Relaxed crystal structures

CsNb(PO4)2 (C2/m), relaxed in PBE:
{"group": "C2/m", "cell": {"a": 8.929, "b": 5.295, "c": 9.089, "beta": 92.41}, "sites": [["Cs", "2a", 0, 0, 0], ["Nb", "2c", 0, 0, 0.5], ["P", "4i", 0.3502, 0, 0.6909], ["O", "4i", 0.202, 0, 0.5905], ["O", "4i", 0.3227, 0, 0.8518], ["O", "8j", 0.0584, 0.2634, 0.358]]}

CsRh2P2 (I4/mmm), relaxed in PBE:
{"group": "I4/mmm", "cell": {"a": 3.948, "c": 14.578}, "sites": [["Cs", "2a", 0, 0, 0], ["Rh", "4d", 0, 0.5, 0.25], ["P", "4e", 0, 0, 0.3366]]}

CsPO3 (Pnma), relaxed in PBE:
{"group": "Pnma", "cell": {"a": 4.652, "b": 6.579, "c": 13.661}, "sites": [["Cs", "4c", 0.2286, 0.25, 0.0941], ["P", "4c", 0.3171, 0.25, 0.821], ["O", "4c", 0.1535, 0.25, 0.7155], ["O", "8d", 0.2341, 0.553, 0.374]]}

Cs3PO4 (P21/m), relaxed in PBE:
{"group": "P2_1/m", "cell": {"a": 6.474, "b": 8.956, "c": 6.42, "beta": 100.2}, "sites": [["Cs", "4f", 0.7157, -0.0112, 0.2939], ["Cs", "2e", 0.8188, 0.25, 0.854], ["P", "2e", 0.304, 0.25, 0.2379], ["O", "4f", 0.1648, 0.1059, 0.2245], ["O", "2e", 0.4658, 0.25, 0.4524], ["O", "2e", 0.4317, 0.25, 0.05]]}

Cs2PtP2 (Cmcm), relaxed in PBE:
{"group": "Cmcm", "cell": {"a": 11.024, "b": 9.705, "c": 6.213}, "sites": [["Cs", "8g", 0.3012, 0.1178, 0.25], ["Pt", "4c", 0, -0.0436, 0.25], ["P", "8f", 0, 0.1844, 0.0641]]}

Cs3PO4 (Pmmn), relaxed in PBE:
{"group": "Pmmn", "origin": 2, "cell": {"a": 6.324, "b": 8.83, "c": 6.597}, "sites": [["Cs", "2a", 0.25, 0.25, 0.2237], ["Cs", "4e", 0.25, 0.0065, 0.7284], ["P", "2b", 0.25, 0.75, 0.3041], ["O", "4e", 0.25, 0.6031, 0.1711], ["O", "4f", 0.5486, 0.25, 0.5545]]}

CsRu2P2 (I4/mmm), relaxed in PBE:
{"group": "I4/mmm", "cell": {"a": 4.063, "c": 14.136}, "sites": [["Cs", "2a", 0, 0, 0], ["Ru", "4d", 0, 0.5, 0.25], ["P", "4e", 0, 0, 0.3284]]}

CsFe2P2 (I4/mmm), relaxed in PBE:
{"group": "I4/mmm", "cell": {"a": 3.82, "c": 14.248}, "sites": [["Cs", "2a", 0, 0, 0], ["Fe", "4d", 0, 0.5, 0.25], ["P", "4e", 0, 0, 0.3251]]}

CsRuP (P4/nmm), relaxed in PBE:
{"group": "P4/nmm", "origin": 2, "cell": {"a": 4.08, "c": 12.268}, "sites": [["Ru", "2a", 0.75, 0.25, 0], ["P", "2c", 0.25, 0.25, 0.0928], ["Cs", "2c", 0.25, 0.25, 0.7362]]}
